Relaxed structures: CdInSbS

In CdInSbS, a fraction x of the Cd atoms was replaced by Hg. Every composition used one cell of 12 atoms with 3 of these sites, and the atoms and the lattice relaxed.

CdInSbS (started in R3m), relaxed in HSE06 (our DFT code):
{"group": "Cm", "cell": {"a": 7.701, "b": 4.448, "c": 7.565, "beta": 109.83}, "sites": [["Cd", "2a", 0.4994, 0.5, 0.9976], ["In", "2a", 0.0103, 0.5, 0.5311], ["S", "2a", 0.1292, 0.5, 0.8871], ["Sb", "2a", 0.13, 0, 0.3905]]}

CdInSbS (started in R3m), relaxed in AM05 (SIESTA):
{"group": "Cm", "cell": {"a": 7.697, "b": 4.441, "c": 7.578, "beta": 109.81}, "sites": [["Cd", "2a", 0.0015, 0, 0.0043], ["In", "2a", 0.4892, 0, 0.4676], ["S", "2a", 0.3699, 0, 0.1099], ["Sb", "2a", 0.3706, 0.5, 0.6118]]}

Cd2HgIn3Sb3S3 (Cm), relaxed in PBEsol (our DFT code):
{"group": "Cm", "cell": {"a": 7.651, "b": 13.254, "c": 7.527, "beta": 109.81}, "sites": [["Cd", "4b", 0.4952, 0.1666, 0.9869], ["Hg", "2a", 0.006, 0, 0.0209], ["In", "2a", 0.0196, 0.5, 0.5329], ["In", "4b", 0.0072, 0.1697, 0.5324], ["S", "2a", 0.1272, 0.5, 0.8877], ["S", "4b", 0.1297, 0.1682, 0.8874], ["Sb", "2a", 0.1362, 0, 0.4043], ["Sb", "4b", 0.1266, 0.3331, 0.38]]}

Cd2HgIn3Sb3S3 (Cm), relaxed in HSE06 (our DFT code):
{"group": "Cm", "cell": {"a": 7.736, "b": 13.407, "c": 7.547, "beta": 109.98}, "sites": [["Cd", "4b", 0.4962, 0.1671, 0.9892], ["Hg", "2a", 0.0045, 0, 0.0273], ["In", "2a", 0.0186, 0.5, 0.5279], ["In", "4b", 0.0064, 0.17, 0.529], ["S", "2a", 0.1251, 0.5, 0.8834], ["S", "4b", 0.1292, 0.1684, 0.8842], ["Sb", "2a", 0.1376, 0, 0.4087], ["Sb", "4b", 0.1285, 0.333, 0.3835]]}

Cd2HgIn3Sb3S3 (Cm), relaxed in AM05 (SIESTA):
{"group": "Cm", "cell": {"a": 7.712, "b": 13.35, "c": 7.582, "beta": 109.86}, "sites": [["Cd", "4b", 0.4961, 0.1666, 0.9892], ["Hg", "2a", 0.0044, 0, 0.0141], ["In", "2a", 0.0164, 0.5, 0.5325], ["In", "4b", 0.0083, 0.169, 0.532], ["S", "2a", 0.1282, 0.5, 0.8885], ["S", "4b", 0.1297, 0.1677, 0.8882], ["Sb", "2a", 0.1339, 0, 0.3999], ["Sb", "4b", 0.1277, 0.3333, 0.3828]]}

CdHg2In3Sb3S3 (Cm), relaxed in PBEsol (our DFT code):
{"group": "Cm", "cell": {"a": 7.671, "b": 13.287, "c": 7.529, "beta": 109.86}, "sites": [["Cd", "2a", 0.174, 0.5, 0.0205], ["Hg", "4b", 0.1637, 0.1663, 0.9886], ["In", "2a", 0.1636, 0, 0.4687], ["In", "4b", 0.1515, 0.3361, 0.4679], ["S", "2a", 0.0374, 0, 0.1151], ["S", "4b", 0.0391, 0.3346, 0.1144], ["Sb", "2a", 0.0427, 0.5, 0.6264], ["Sb", "4b", 0.0337, 0.1664, 0.6041]]}

CdHg2In3Sb3S3 (Cm), relaxed in AM05 (SIESTA):
{"group": "Cm", "cell": {"a": 7.727, "b": 13.376, "c": 7.583, "beta": 109.89}, "sites": [["Cd", "2a", 0.1725, 0.5, 0.0167], ["Hg", "4b", 0.1646, 0.1664, 0.9931], ["In", "2a", 0.1609, 0, 0.4685], ["In", "4b", 0.1532, 0.3356, 0.4679], ["S", "2a", 0.0373, 0, 0.1134], ["S", "4b", 0.0384, 0.3341, 0.1129], ["Sb", "2a", 0.0407, 0.5, 0.622], ["Sb", "4b", 0.0349, 0.1667, 0.6062]]}

HgInSbS (Cm), relaxed in r2SCAN (our DFT code):
{"group": "Cm", "cell": {"a": 7.766, "b": 4.48, "c": 7.582, "beta": 109.99}, "sites": [["Hg", "2a", 0.0025, 0, 0.0061], ["In", "2a", 0.0095, 0.5, 0.5298], ["S", "2a", 0.1269, 0.5, 0.8804], ["Sb", "2a", 0.1298, 0, 0.3901]]}

HgInSbS (Cm), relaxed in PBEsol (our DFT code):
{"group": "Cm", "cell": {"a": 7.694, "b": 4.438, "c": 7.531, "beta": 109.93}, "sites": [["Hg", "2a", 0.0012, 0, 0.0027], ["In", "2a", 0.0101, 0.5, 0.5312], ["S", "2a", 0.1281, 0.5, 0.8839], ["Sb", "2a", 0.1294, 0, 0.3885]]}

HgInSbS (Cm), relaxed in AM05 (SIESTA):
{"group": "Cm", "cell": {"a": 7.74, "b": 4.466, "c": 7.585, "beta": 109.9}, "sites": [["Hg", "2a", 0.0001, 0, 0.9997], ["In", "2a", 0.4893, 0, 0.4682], ["S", "2a", 0.3714, 0, 0.1141], ["Sb", "2a", 0.3704, 0.5, 0.6117]]}
